Relaxed structures from a DFT study of these cases:
- the reaction N-H* + SiMe3Cl → N-SiMe3* + HCl (SiMe3Cl = chlorotrimethylsilane) on amorphous Si3N4 with 4.3 NH2 and 4.3 NH per nm²
- chlorotrimethylsilane adsorbed on amorphous Si3N4 with 4.3 NH2 and 4.3 NH per nm²

They can include metastable forms and reference structures, such as a clean host or a free molecule. Learned potentials proposed many of the starting structures, and made any amorphous part.

A slab (C3ClH37N46Si32), relaxed in r2SCAN+rVV10 with the first 39 atoms held:
119
Lattice="10.7284 0 0 0.5929 10.8538 0 0 0 30" pbc="T T F"
H 2.188 4.547 6
H 5.754 2.33 6.18
H 10.494 4.26 6.169
H 3.997 7.335 6.398
H 6.981 8.052 6.418
H 3.483 2.948 6.589
H 6.258 10.457 6.727
H 5.228 4.858 6.786
Si 1.007 4.578 6.898
H 1.956 8.568 7.009
H 10.335 1.802 7.178
N 3.734 6.919 7.282
Si 5.192 1.868 7.478
N 3.711 2.662 7.536
N 8.811 6.255 7.483
H 2.967 10.382 7.474
N 5.474 0.144 7.553
H 8.732 0.884 7.606
H 11.187 8.916 7.608
N 0.959 6.191 7.706
Si 7.428 7.49 7.714
N 8.138 0.096 7.828
Si 4.791 5.75 7.882
Si 2.231 7.385 7.867
N 10.335 8.554 8.019
N 1.193 3.546 8.276
Si 10.277 6.88 8.401
N 3.258 10.443 8.433
Si 10.619 2.415 8.501
N 6.178 6.616 8.522
Si 6.696 0.455 8.708
N 6.376 2.136 8.84
Si 2.89 3.427 8.774
Si 9.291 9.658 8.783
Si 8.696 4.95 8.914
N 7.897 8.588 8.904
N 9.094 3.269 8.985
N 3.942 4.813 9.137
N 2.371 7.853 9.543
Si 2.261 0.795 9.616
N 0.539 1.139 9.562
Si 3.485 9.26 9.629
Si 7.496 3.029 9.838
N 9.801 5.961 9.787
N 7.274 4.741 9.891
N 3.075 2.262 9.999
N 4.979 8.625 9.997
Si 6.638 8.917 10.037
Si 6.424 6.199 10.216
N 7.099 10.53 10.341
N 9.642 10.523 10.314
Si 3.917 5.096 10.823
N 3.427 10.558 10.808
Si 10.522 0.271 10.895
Si 1.966 7.065 11.1
N 7.032 7.592 11.101
N 5.013 6.282 11.248
N 2.292 5.343 11.27
Si 10.039 5.743 11.449
N 7.787 2.462 11.459
Si 8.421 10.339 11.507
Si 3.649 2.447 11.624
N 4.631 3.791 11.599
Si 4.705 7.943 11.613
N 0.965 9.686 11.606
N 10.528 4.113 11.827
N 11.112 7.054 11.756
N 3.037 7.994 12.136
N 4.739 1.269 12.241
N 10.476 1.355 12.271
Si 9.433 2.777 12.275
Si 4.38 10.705 12.262
Si 1.464 4.261 12.402
Si 10.638 8.576 12.414
N 8.96 8.865 12.371
Si 6.447 1.777 12.541
H 5.078 4.028 12.477
N 8.731 6.029 12.514
Si 7.917 7.511 12.545
N 2.22 2.693 12.586
N 5.263 9.276 12.59
Si 2.148 9.365 12.827
N 7.378 0.39 12.893
Si 1.266 1.393 13.227
H 8.587 5.331 13.236
N 2.944 10.829 13.316
H 5.782 9.13 13.449
H 7.827 10.669 13.71
N 6.195 2.849 13.849
N 9.005 3.204 13.908
N 0.867 8.805 13.868
N 1.589 4.962 13.969
N 7.03 7.635 14.038
H 1.194 5.879 14.116
H 6.901 3.482 14.188
H 6.307 6.938 14.18
H 8.567 2.45 14.426
H 5.351 2.808 14.393
H 9.84 3.471 14.42
H 0.972 8.089 14.573
H 1.386 4.351 14.749
N 0.775 1.793 14.841
H 7.647 7.604 14.844
H 9.583 10.279 15.044
H 10.67 1.302 15.141
H 1.504 1.61 15.521
H 8.065 10.011 15.929
C 9.114 10.302 16.032
H 1.531 9.694 16.288
H 8.544 0.475 16.412
Cl 9.855 7.223 16.39
Si 10.024 9.163 17.18
C 1.098 9.595 17.285
H 1.662 8.845 17.843
H 1.214 10.553 17.802
H 8.186 8.8 18.793
C 9.235 9.094 18.863
H 9.28 10.074 19.344
H 9.744 8.376 19.508

A slab (C3ClH37N46Si32), relaxed in r2SCAN+rVV10 with the first 39 atoms held:
119
Lattice="10.7284 0 0 0.5929 10.8538 0 0 0 30" pbc="T T F"
H 2.188 4.547 6
H 5.754 2.33 6.18
H 10.494 4.26 6.169
H 3.997 7.335 6.398
H 6.981 8.052 6.418
H 3.483 2.948 6.589
H 6.258 10.457 6.727
H 5.228 4.858 6.786
Si 1.007 4.578 6.898
H 1.956 8.568 7.009
H 10.335 1.802 7.178
N 3.734 6.919 7.282
Si 5.192 1.868 7.478
N 3.711 2.662 7.536
N 8.811 6.255 7.483
H 2.967 10.382 7.474
N 5.474 0.144 7.553
H 8.732 0.884 7.606
H 11.187 8.916 7.608
N 0.959 6.191 7.706
Si 7.428 7.49 7.714
N 8.138 0.096 7.828
Si 4.791 5.75 7.882
Si 2.231 7.385 7.867
N 10.335 8.554 8.019
N 1.193 3.546 8.276
Si 10.277 6.88 8.401
N 3.258 10.443 8.433
Si 10.619 2.415 8.501
N 6.178 6.616 8.522
Si 6.696 0.455 8.708
N 6.376 2.136 8.84
Si 2.89 3.427 8.774
Si 9.291 9.658 8.783
Si 8.696 4.95 8.914
N 7.897 8.588 8.904
N 9.094 3.269 8.985
N 3.942 4.813 9.137
N 2.371 7.853 9.543
Si 2.261 0.795 9.616
N 0.54 1.137 9.561
Si 3.486 9.261 9.629
Si 7.496 3.029 9.837
N 9.801 5.962 9.787
N 7.274 4.74 9.892
N 3.075 2.262 9.999
N 4.979 8.626 10
Si 6.639 8.916 10.04
Si 6.425 6.2 10.217
N 7.102 10.531 10.343
N 9.646 10.522 10.314
Si 3.919 5.097 10.823
N 3.425 10.558 10.808
Si 10.526 0.267 10.897
Si 1.962 7.069 11.1
N 7.037 7.589 11.099
N 5.012 6.283 11.249
N 2.293 5.346 11.268
Si 10.034 5.742 11.448
N 7.787 2.456 11.455
Si 8.425 10.339 11.508
Si 3.654 2.448 11.622
N 4.632 3.793 11.598
Si 4.702 7.944 11.616
N 0.966 9.681 11.61
N 10.525 4.107 11.815
N 11.108 7.053 11.758
N 3.033 7.992 12.142
N 4.74 1.267 12.239
N 10.482 1.354 12.27
Si 9.431 2.772 12.272
Si 4.378 10.704 12.263
Si 1.458 4.26 12.384
Si 10.637 8.576 12.418
N 8.961 8.865 12.367
Si 6.45 1.773 12.538
H 5.091 4.015 12.476
N 8.726 6.022 12.514
Si 7.922 7.512 12.544
N 2.225 2.7 12.586
N 5.26 9.276 12.59
Si 2.145 9.366 12.839
N 7.384 0.388 12.896
Si 1.269 1.4 13.227
H 8.582 5.324 13.236
N 2.942 10.832 13.317
H 5.765 9.109 13.454
H 7.848 10.668 13.718
N 6.189 2.864 13.826
N 9.005 3.206 13.901
N 1.558 4.99 13.946
N 0.857 8.812 13.875
H 1.179 5.926 14.018
N 7.054 7.658 14.041
H 6.897 3.482 14.19
H 6.492 6.858 14.309
H 8.536 2.468 14.415
H 5.404 2.736 14.441
H 9.849 3.426 14.42
H 3.889 6.531 14.593
H 0.963 8.138 14.619
H 1.239 4.414 14.714
N 0.79 1.842 14.834
H 7.663 7.863 14.824
H 10.754 1.28 15.19
H 3.555 3.649 15.267
H 1.56 1.762 15.489
C 3.904 6.815 15.648
H 4.532 7.7 15.771
H 2.879 7.092 15.912
C 3.624 3.805 16.346
Cl 6.515 5.142 16.412
H 2.601 3.818 16.734
Si 4.46 5.421 16.738
H 4.15 2.967 16.81
C 4.282 5.848 18.54
H 3.229 6 18.789
H 4.821 6.766 18.781
H 4.669 5.051 19.177

A slab (C3ClH37N46Si32), relaxed in r2SCAN+rVV10 with the first 39 atoms held:
119
Lattice="10.7284 0 0 0.5929 10.8538 0 0 0 30" pbc="T T F"
H 2.188 4.547 6
H 5.754 2.33 6.18
H 10.494 4.26 6.169
H 3.997 7.335 6.398
H 6.981 8.052 6.418
H 3.483 2.948 6.589
H 6.258 10.457 6.727
H 5.228 4.858 6.786
Si 1.007 4.578 6.898
H 1.956 8.568 7.009
H 10.335 1.802 7.178
N 3.734 6.919 7.282
Si 5.192 1.868 7.478
N 3.711 2.662 7.536
N 8.811 6.255 7.483
H 2.967 10.382 7.474
N 5.474 0.144 7.553
H 8.732 0.884 7.606
H 11.187 8.916 7.608
N 0.959 6.191 7.706
Si 7.428 7.49 7.714
N 8.138 0.096 7.828
Si 4.791 5.75 7.882
Si 2.231 7.385 7.867
N 10.335 8.554 8.019
N 1.193 3.546 8.276
Si 10.277 6.88 8.401
N 3.258 10.443 8.433
Si 10.619 2.415 8.501
N 6.178 6.616 8.522
Si 6.696 0.455 8.708
N 6.376 2.136 8.84
Si 2.89 3.427 8.774
Si 9.291 9.658 8.783
Si 8.696 4.95 8.914
N 7.897 8.588 8.904
N 9.094 3.269 8.985
N 3.942 4.813 9.137
N 2.371 7.853 9.543
Si 2.26 0.795 9.615
N 0.537 1.137 9.561
Si 3.484 9.26 9.628
Si 7.496 3.029 9.838
N 9.804 5.959 9.787
N 7.274 4.74 9.891
N 3.076 2.26 9.997
N 4.978 8.626 9.999
Si 6.638 8.916 10.038
Si 6.423 6.198 10.215
N 7.099 10.53 10.344
N 9.642 10.518 10.317
Si 3.916 5.098 10.823
N 3.422 10.557 10.808
Si 10.522 0.268 10.898
Si 1.961 7.069 11.1
N 7.037 7.588 11.096
N 5.012 6.284 11.248
N 2.289 5.348 11.262
N 7.788 2.461 11.458
Si 10.042 5.741 11.45
Si 8.421 10.34 11.511
Si 3.652 2.449 11.622
N 4.631 3.793 11.596
Si 4.698 7.943 11.613
N 0.961 9.683 11.611
N 10.533 4.113 11.833
N 11.108 7.058 11.76
N 3.032 7.994 12.14
N 4.74 1.268 12.241
N 10.479 1.354 12.27
Si 9.435 2.775 12.276
Si 4.377 10.705 12.258
Si 1.471 4.265 12.398
Si 10.633 8.578 12.424
N 8.954 8.863 12.38
Si 6.449 1.782 12.543
H 5.074 4.021 12.48
N 8.73 6.022 12.513
Si 7.918 7.504 12.539
N 2.223 2.696 12.579
N 5.26 9.275 12.587
Si 2.144 9.368 12.833
N 7.382 0.393 12.898
Si 1.267 1.405 13.226
H 8.583 5.317 13.228
N 2.943 10.832 13.316
H 5.771 9.116 13.448
H 7.843 10.673 13.719
N 6.189 2.872 13.832
N 9.001 3.202 13.908
N 0.861 8.817 13.878
N 1.627 4.989 13.95
N 7.023 7.615 14.03
H 1.32 5.944 14.061
H 6.914 3.477 14.183
H 6.373 6.858 14.212
H 8.552 2.44 14.406
H 5.382 2.784 14.431
H 9.856 3.404 14.42
H 0.969 8.144 14.623
N 0.779 1.858 14.82
H 1.4 4.425 14.757
H 7.624 7.712 14.84
H 5.118 0.122 14.889
H 10.789 1.265 15.216
H 1.551 1.911 15.475
H 2.85 10.385 15.871
C 6.062 10.778 15.904
H 6.264 9.707 15.989
H 6.402 0.473 16.051
Cl 3.749 2.466 16.667
C 3.192 10.343 16.908
Si 4.167 0.457 17.114
H 3.37 9.294 17.166
H 2.398 10.718 17.557
C 4.784 0.426 18.868
H 5.68 1.039 18.983
H 5.627 10.258 19.163
H 4.027 0.801 19.559

A slab (C3ClH37N46Si32), relaxed in r2SCAN+rVV10 with the first 39 atoms held:
119
Lattice="10.7284 0 0 0.5929 10.8538 0 0 0 30" pbc="T T F"
H 2.188 4.547 6
H 5.754 2.33 6.18
H 10.494 4.26 6.169
H 3.997 7.335 6.398
H 6.981 8.052 6.418
H 3.483 2.948 6.589
H 6.258 10.457 6.727
H 5.228 4.858 6.786
Si 1.007 4.578 6.898
H 1.956 8.568 7.009
H 10.335 1.802 7.178
N 3.734 6.919 7.282
Si 5.192 1.868 7.478
N 3.711 2.662 7.536
N 8.811 6.255 7.483
H 2.967 10.382 7.474
N 5.474 0.144 7.553
H 8.732 0.884 7.606
H 11.187 8.916 7.608
N 0.959 6.191 7.706
Si 7.428 7.49 7.714
N 8.138 0.096 7.828
Si 4.791 5.75 7.882
Si 2.231 7.385 7.867
N 10.335 8.554 8.019
N 1.193 3.546 8.276
Si 10.277 6.88 8.401
N 3.258 10.443 8.433
Si 10.619 2.415 8.501
N 6.178 6.616 8.522
Si 6.696 0.455 8.708
N 6.376 2.136 8.84
Si 2.89 3.427 8.774
Si 9.291 9.658 8.783
Si 8.696 4.95 8.914
N 7.897 8.588 8.904
N 9.094 3.269 8.985
N 3.942 4.813 9.137
N 2.371 7.853 9.543
Si 2.257 0.797 9.613
N 0.537 1.138 9.56
Si 3.482 9.262 9.635
Si 7.495 3.03 9.838
N 9.804 5.959 9.787
N 7.273 4.74 9.888
N 3.075 2.26 9.996
N 4.981 8.647 10.035
Si 6.644 8.911 10.04
Si 6.422 6.199 10.216
N 7.098 10.528 10.345
N 9.639 10.527 10.313
Si 3.915 5.097 10.821
N 3.409 10.562 10.81
Si 10.519 0.269 10.895
Si 1.96 7.067 11.105
N 7.038 7.585 11.092
N 5.006 6.283 11.236
N 2.288 5.345 11.267
N 7.785 2.463 11.459
Si 10.032 5.742 11.452
Si 8.419 10.338 11.508
Si 3.654 2.447 11.619
N 4.63 3.793 11.598
Si 4.711 7.935 11.635
N 0.952 9.678 11.603
N 10.526 4.111 11.832
N 11.104 7.054 11.765
N 4.739 1.262 12.228
N 3.032 7.991 12.15
N 10.479 1.353 12.271
Si 9.43 2.773 12.276
Si 4.375 10.702 12.254
Si 1.465 4.26 12.395
Si 10.618 8.577 12.42
N 8.94 8.859 12.36
Si 6.446 1.772 12.542
H 5.07 4.033 12.48
N 8.717 6.013 12.511
N 2.224 2.693 12.58
Si 7.9 7.497 12.554
N 5.275 9.27 12.627
Si 2.132 9.367 12.824
N 7.393 0.396 12.898
Si 1.269 1.398 13.221
H 8.579 5.293 13.212
N 2.941 10.822 13.318
H 5.333 9.107 13.625
H 7.837 10.674 13.715
N 6.181 2.843 13.846
N 8.997 3.201 13.909
N 0.848 8.823 13.873
N 1.605 4.977 13.957
N 7.024 7.453 14.039
H 1.259 5.921 14.06
H 6.874 3.488 14.186
H 8.535 2.45 14.41
H 5.342 2.779 14.398
H 9.846 3.411 14.425
H 7.261 6.678 14.642
H 0.946 8.151 14.62
H 6.927 8.288 14.599
H 1.333 4.399 14.74
N 0.791 1.84 14.828
H 3.6 7.67 14.754
H 10.762 1.275 15.195
H 1.561 1.784 15.485
H 4.858 6.858 15.663
C 3.935 7.432 15.767
H 2.285 10.235 15.945
Cl 5.643 10.158 15.998
H 3.181 6.772 16.208
Si 4.156 8.925 16.843
C 2.613 9.948 16.946
H 1.809 9.375 17.418
H 2.775 10.852 17.537
H 5.731 7.901 18.453
C 4.795 8.457 18.527
H 4.069 7.827 19.046
H 4.976 9.342 19.14

A slab (C3ClH37N46Si32), relaxed in r2SCAN+rVV10 with the first 39 atoms held:
119
Lattice="10.7284 0 0 0.5929 10.8538 0 0 0 30" pbc="T T F"
H 2.188 4.547 6
H 5.754 2.33 6.18
H 10.494 4.26 6.169
H 3.997 7.335 6.398
H 6.981 8.052 6.418
H 3.483 2.948 6.589
H 6.258 10.457 6.727
H 5.228 4.858 6.786
Si 1.007 4.578 6.898
H 1.956 8.568 7.009
H 10.335 1.802 7.178
N 3.734 6.919 7.282
Si 5.192 1.868 7.478
N 3.711 2.662 7.536
N 8.811 6.255 7.483
H 2.967 10.382 7.474
N 5.474 0.144 7.553
H 8.732 0.884 7.606
H 11.187 8.916 7.608
N 0.959 6.191 7.706
Si 7.428 7.49 7.714
N 8.138 0.096 7.828
Si 4.791 5.75 7.882
Si 2.231 7.385 7.867
N 10.335 8.554 8.019
N 1.193 3.546 8.276
Si 10.277 6.88 8.401
N 3.258 10.443 8.433
Si 10.619 2.415 8.501
N 6.178 6.616 8.522
Si 6.696 0.455 8.708
N 6.376 2.136 8.84
Si 2.89 3.427 8.774
Si 9.291 9.658 8.783
Si 8.696 4.95 8.914
N 7.897 8.588 8.904
N 9.094 3.269 8.985
N 3.942 4.813 9.137
N 2.371 7.853 9.543
Si 2.26 0.795 9.616
N 0.538 1.136 9.562
Si 3.484 9.261 9.629
Si 7.496 3.029 9.838
N 9.803 5.959 9.786
N 7.273 4.74 9.891
N 3.076 2.261 9.997
N 4.979 8.626 10
Si 6.639 8.916 10.039
Si 6.424 6.198 10.215
N 7.1 10.53 10.345
N 9.643 10.517 10.317
Si 3.916 5.099 10.822
N 3.425 10.559 10.808
Si 10.524 0.265 10.899
Si 1.959 7.071 11.1
N 7.039 7.587 11.095
N 5.012 6.284 11.25
N 2.289 5.348 11.262
Si 10.04 5.741 11.448
N 7.787 2.459 11.458
Si 8.421 10.338 11.512
Si 3.652 2.448 11.621
N 4.629 3.794 11.597
Si 4.697 7.945 11.613
N 0.963 9.68 11.613
N 10.529 4.11 11.827
N 11.106 7.057 11.758
N 3.031 7.994 12.141
N 4.74 1.269 12.239
N 10.479 1.353 12.271
Si 9.434 2.772 12.275
Si 4.377 10.705 12.262
Si 1.466 4.262 12.39
Si 10.633 8.576 12.428
N 8.954 8.863 12.38
Si 6.447 1.776 12.541
H 5.082 4.022 12.476
N 8.728 6.02 12.51
Si 7.919 7.504 12.539
N 2.223 2.695 12.581
N 5.265 9.277 12.585
Si 2.14 9.367 12.844
N 7.383 0.392 12.9
Si 1.269 1.399 13.226
H 8.587 5.321 13.232
N 2.944 10.831 13.318
H 5.744 9.116 13.463
H 7.846 10.671 13.721
N 6.188 2.869 13.833
N 9.003 3.197 13.909
N 1.606 4.989 13.944
N 0.856 8.813 13.879
H 1.269 5.936 14.049
N 7.027 7.61 14.033
H 6.919 3.459 14.198
H 6.388 6.844 14.213
H 8.574 2.43 14.416
H 5.379 2.775 14.425
H 9.848 3.436 14.421
H 1.318 4.43 14.737
H 3.564 7.541 14.684
H 0.942 8.169 14.653
N 0.787 1.837 14.832
H 7.628 7.714 14.842
H 10.751 1.276 15.188
H 1.551 1.768 15.494
H 3.679 4.692 15.491
C 3.788 7.904 15.692
H 4.859 8.121 15.735
H 3.254 8.846 15.843
C 4.018 4.96 16.495
H 5.112 4.992 16.502
Cl 1.24 6.485 16.975
Si 3.333 6.626 16.954
H 3.701 4.184 17.196
C 3.827 7.133 18.675
H 4.914 7.222 18.749
H 3.39 8.098 18.938
H 3.497 6.4 19.413

A slab (C3ClH37N46Si32), relaxed in r2SCAN+rVV10 with the first 39 atoms held:
119
Lattice="10.7284 0 0 0.5929 10.8538 0 0 0 30" pbc="T T F"
H 2.188 4.547 6
H 5.754 2.33 6.18
H 10.494 4.26 6.169
H 3.997 7.335 6.398
H 6.981 8.052 6.418
H 3.483 2.948 6.589
H 6.258 10.457 6.727
H 5.228 4.858 6.786
Si 1.007 4.578 6.898
H 1.956 8.568 7.009
H 10.335 1.802 7.178
N 3.734 6.919 7.282
Si 5.192 1.868 7.478
N 3.711 2.662 7.536
N 8.811 6.255 7.483
H 2.967 10.382 7.474
N 5.474 0.144 7.553
H 8.732 0.884 7.606
H 11.187 8.916 7.608
N 0.959 6.191 7.706
Si 7.428 7.49 7.714
N 8.138 0.096 7.828
Si 4.791 5.75 7.882
Si 2.231 7.385 7.867
N 10.335 8.554 8.019
N 1.193 3.546 8.276
Si 10.277 6.88 8.401
N 3.258 10.443 8.433
Si 10.619 2.415 8.501
N 6.178 6.616 8.522
Si 6.696 0.455 8.708
N 6.376 2.136 8.84
Si 2.89 3.427 8.774
Si 9.291 9.658 8.783
Si 8.696 4.95 8.914
N 7.897 8.588 8.904
N 9.094 3.269 8.985
N 3.942 4.813 9.137
N 2.371 7.853 9.543
Si 2.262 0.795 9.616
N 0.54 1.138 9.561
Si 3.486 9.26 9.629
Si 7.495 3.031 9.836
N 9.803 5.96 9.788
N 7.272 4.742 9.887
N 3.077 2.263 9.999
N 4.979 8.622 9.998
Si 6.637 8.917 10.039
Si 6.425 6.201 10.216
N 7.101 10.532 10.343
N 9.645 10.519 10.312
Si 3.915 5.1 10.82
N 3.428 10.559 10.807
Si 10.524 0.266 10.896
Si 1.961 7.07 11.102
N 7.036 7.592 11.102
N 5.013 6.281 11.249
N 2.291 5.346 11.268
N 7.784 2.469 11.456
Si 10.035 5.742 11.451
Si 8.425 10.334 11.507
Si 3.648 2.447 11.625
N 4.63 3.793 11.601
Si 4.702 7.943 11.617
N 0.967 9.681 11.609
N 10.528 4.114 11.84
N 11.107 7.053 11.764
N 3.034 7.993 12.141
N 4.738 1.27 12.241
N 10.477 1.354 12.266
Si 9.43 2.773 12.275
Si 4.377 10.705 12.263
Si 1.467 4.264 12.4
Si 10.638 8.578 12.423
N 8.963 8.864 12.368
Si 6.448 1.771 12.537
H 5.068 4.056 12.473
N 8.712 6.015 12.505
Si 7.924 7.512 12.546
N 2.221 2.694 12.587
N 5.256 9.277 12.587
Si 2.146 9.367 12.839
N 7.375 0.384 12.882
Si 1.263 1.394 13.226
H 8.614 5.339 13.255
N 2.943 10.832 13.316
H 5.808 9.13 13.424
H 7.98 10.733 13.756
N 6.211 2.799 13.889
N 8.997 3.186 13.911
N 0.859 8.819 13.875
N 1.622 4.981 13.96
N 7.071 7.67 14.049
H 6.871 3.52 14.136
H 1.301 5.933 14.065
H 5.292 2.911 14.285
H 8.539 2.429 14.409
H 9.846 3.392 14.431
H 6.504 6.897 14.369
H 0.951 8.169 14.641
H 1.346 4.411 14.748
N 0.767 1.812 14.834
H 7.64 8.018 14.81
H 5.26 0.367 15.086
H 10.713 1.255 15.162
H 1.52 1.7 15.503
H 5.612 9.609 15.774
C 5.768 10.662 16.02
Cl 8.924 10.148 16.057
H 7.084 2.39 16.446
H 4.277 0.164 16.533
Si 6.671 0.057 17.09
C 7.019 1.855 17.396
H 7.955 1.994 17.94
H 6.214 2.307 17.982
H 6.993 8.882 18.478
C 7.145 9.945 18.676
H 8.053 10.051 19.272
H 6.302 10.3 19.274

A slab (C3H36N46Si32), relaxed in r2SCAN+rVV10 with the first 39 atoms held:
117
Lattice="10.7284 0 0 0.5929 10.8538 0 0 0 30" pbc="T T F"
H 2.188 4.547 6
H 5.754 2.33 6.18
H 10.494 4.261 6.169
H 3.997 7.335 6.398
H 6.981 8.052 6.417
H 3.483 2.948 6.589
H 6.258 10.457 6.727
H 5.228 4.859 6.786
Si 1.007 4.577 6.898
H 1.956 8.568 7.009
H 10.335 1.802 7.178
N 3.734 6.919 7.282
Si 5.192 1.868 7.478
N 3.711 2.662 7.536
N 8.811 6.255 7.483
H 2.967 10.382 7.474
N 5.474 0.144 7.553
H 8.732 0.884 7.606
H 11.187 8.916 7.608
N 0.959 6.191 7.706
Si 7.428 7.49 7.714
N 8.138 0.096 7.828
Si 4.791 5.75 7.882
Si 2.231 7.385 7.867
N 10.335 8.554 8.019
N 1.193 3.546 8.275
Si 10.277 6.88 8.401
N 3.258 10.443 8.433
Si 10.619 2.415 8.501
N 6.178 6.616 8.522
Si 6.697 0.455 8.707
N 6.376 2.136 8.839
Si 2.889 3.427 8.774
Si 9.291 9.658 8.783
Si 8.696 4.95 8.914
N 7.897 8.588 8.904
N 9.094 3.269 8.985
N 3.942 4.813 9.137
N 2.371 7.853 9.543
Si 2.262 0.796 9.616
N 0.54 1.137 9.56
Si 3.482 9.262 9.633
Si 7.498 3.028 9.839
N 9.796 5.966 9.782
N 7.276 4.741 9.897
N 3.083 2.259 9.994
N 4.977 8.627 10.004
Si 6.637 8.918 10.04
Si 6.424 6.201 10.216
N 7.102 10.531 10.346
N 9.647 10.516 10.318
Si 3.922 5.091 10.825
N 3.423 10.563 10.813
Si 10.533 0.258 10.897
Si 1.963 7.061 11.098
N 7.037 7.591 11.1
N 5.012 6.283 11.25
N 2.295 5.336 11.273
Si 10.029 5.745 11.438
N 7.792 2.457 11.458
Si 8.425 10.338 11.512
Si 3.653 2.445 11.621
N 4.636 3.787 11.601
Si 4.694 7.943 11.618
N 0.972 9.663 11.594
N 11.105 7.05 11.744
N 10.51 4.11 11.786
N 3.028 7.984 12.145
N 4.734 1.267 12.256
N 10.491 1.349 12.269
Si 9.444 2.759 12.271
Si 4.368 10.702 12.274
Si 1.431 4.236 12.362
Si 10.635 8.569 12.411
N 8.959 8.862 12.384
Si 6.453 1.773 12.545
H 5.107 4.002 12.476
N 8.735 6.031 12.52
Si 7.914 7.511 12.547
N 2.214 2.694 12.565
N 5.253 9.273 12.594
N 7.385 0.387 12.897
Si 2.128 9.347 12.851
H 8.517 5.306 13.191
Si 1.275 1.387 13.256
N 2.927 10.81 13.334
H 5.764 9.119 13.457
H 7.899 10.694 13.742
N 6.224 2.895 13.821
N 9.087 3.203 13.917
N 0.859 8.733 13.879
N 1.327 4.854 13.983
N 7.022 7.625 14.035
H 1.042 5.825 14.052
H 7.05 3.339 14.204
H 6.363 6.879 14.225
H 9.837 3.777 14.296
H 8.93 2.423 14.545
H 5.516 2.688 14.509
H 2.174 4.734 14.525
N 0.861 1.652 14.904
H 7.604 7.748 14.854
H 0.621 2.597 15.172
H 9.738 6.693 15.336
H 8.923 9.721 15.431
H 9.58 0.123 15.517
H 1.563 1.296 15.538
Si 11.183 8.722 15.55
C 9.866 10.005 15.909
C 10.459 7.067 16.071
H 0.488 6.291 16.193
H 2.488 9.975 16.226
H 2.726 8.239 16.399
C 2.004 9.049 16.543
H 9.936 7.169 17.026
H 9.677 10.101 16.981
H 1.792 9.121 17.612

A slab (C3H36N46Si32), relaxed in r2SCAN+rVV10 with the first 39 atoms held:
117
Lattice="10.7284 0 0 0.5929 10.8538 0 0 0 30" pbc="T T F"
H 2.188 4.547 6
H 5.754 2.33 6.18
H 10.494 4.26 6.169
H 3.997 7.335 6.398
H 6.981 8.052 6.418
H 3.483 2.948 6.589
H 6.258 10.457 6.727
H 5.228 4.858 6.786
Si 1.007 4.578 6.898
H 1.956 8.568 7.009
H 10.335 1.802 7.178
N 3.734 6.919 7.282
Si 5.192 1.868 7.478
N 3.711 2.662 7.536
N 8.811 6.255 7.483
H 2.967 10.382 7.474
N 5.474 0.144 7.553
H 8.732 0.884 7.606
H 11.187 8.916 7.608
N 0.959 6.191 7.706
Si 7.428 7.49 7.714
N 8.138 0.096 7.828
Si 4.791 5.75 7.882
Si 2.231 7.385 7.867
N 10.335 8.554 8.019
N 1.193 3.546 8.275
Si 10.277 6.88 8.401
N 3.258 10.443 8.433
Si 10.619 2.415 8.501
N 6.178 6.616 8.522
Si 6.696 0.455 8.708
N 6.376 2.136 8.839
Si 2.89 3.427 8.774
Si 9.291 9.658 8.783
Si 8.696 4.95 8.914
N 7.897 8.588 8.904
N 9.094 3.269 8.985
N 3.942 4.813 9.137
N 2.371 7.853 9.543
Si 2.262 0.796 9.616
N 0.54 1.137 9.56
Si 3.482 9.263 9.632
Si 7.498 3.028 9.838
N 9.796 5.966 9.782
N 7.275 4.741 9.896
N 3.083 2.259 9.994
N 4.977 8.627 10.004
Si 6.637 8.918 10.04
Si 6.424 6.201 10.216
N 7.103 10.531 10.346
N 9.647 10.515 10.319
Si 3.922 5.091 10.825
N 3.423 10.563 10.813
Si 10.533 0.258 10.897
Si 1.962 7.061 11.098
N 7.038 7.59 11.099
N 5.012 6.283 11.25
N 2.295 5.336 11.272
Si 10.029 5.745 11.438
N 7.792 2.457 11.458
Si 8.425 10.337 11.512
Si 3.654 2.445 11.621
N 4.637 3.788 11.6
Si 4.694 7.943 11.618
N 0.971 9.663 11.595
N 11.105 7.05 11.745
N 10.51 4.11 11.786
N 3.028 7.984 12.145
N 4.734 1.267 12.256
N 10.492 1.348 12.269
Si 9.444 2.758 12.271
Si 4.368 10.702 12.273
Si 1.431 4.236 12.362
Si 10.635 8.569 12.412
N 8.958 8.862 12.386
Si 6.453 1.773 12.545
H 5.107 4.003 12.476
N 8.734 6.03 12.519
Si 7.914 7.51 12.547
N 2.214 2.694 12.565
N 5.254 9.274 12.593
N 7.385 0.387 12.897
Si 2.128 9.347 12.85
H 8.518 5.306 13.192
Si 1.275 1.387 13.255
N 2.928 10.809 13.333
H 5.758 9.117 13.46
H 7.902 10.696 13.743
N 6.224 2.895 13.821
N 9.087 3.2 13.918
N 0.859 8.733 13.879
N 1.327 4.854 13.982
N 7.021 7.622 14.034
H 1.045 5.826 14.051
H 7.051 3.337 14.204
H 6.368 6.871 14.226
H 9.835 3.775 14.297
H 8.934 2.417 14.544
H 5.517 2.688 14.509
H 2.174 4.732 14.524
N 0.862 1.652 14.904
H 7.602 7.751 14.854
H 0.62 2.595 15.173
H 9.745 6.69 15.35
H 8.936 9.721 15.434
H 9.593 0.121 15.542
H 1.565 1.296 15.537
Si 11.194 8.718 15.552
C 9.876 9.998 15.921
C 10.474 7.062 16.077
H 0.505 6.286 16.189
H 2.492 9.979 16.228
H 2.748 8.244 16.375
C 2.02 9.045 16.536
H 9.963 7.162 17.039
H 9.68 10.082 16.993
H 1.816 9.1 17.608
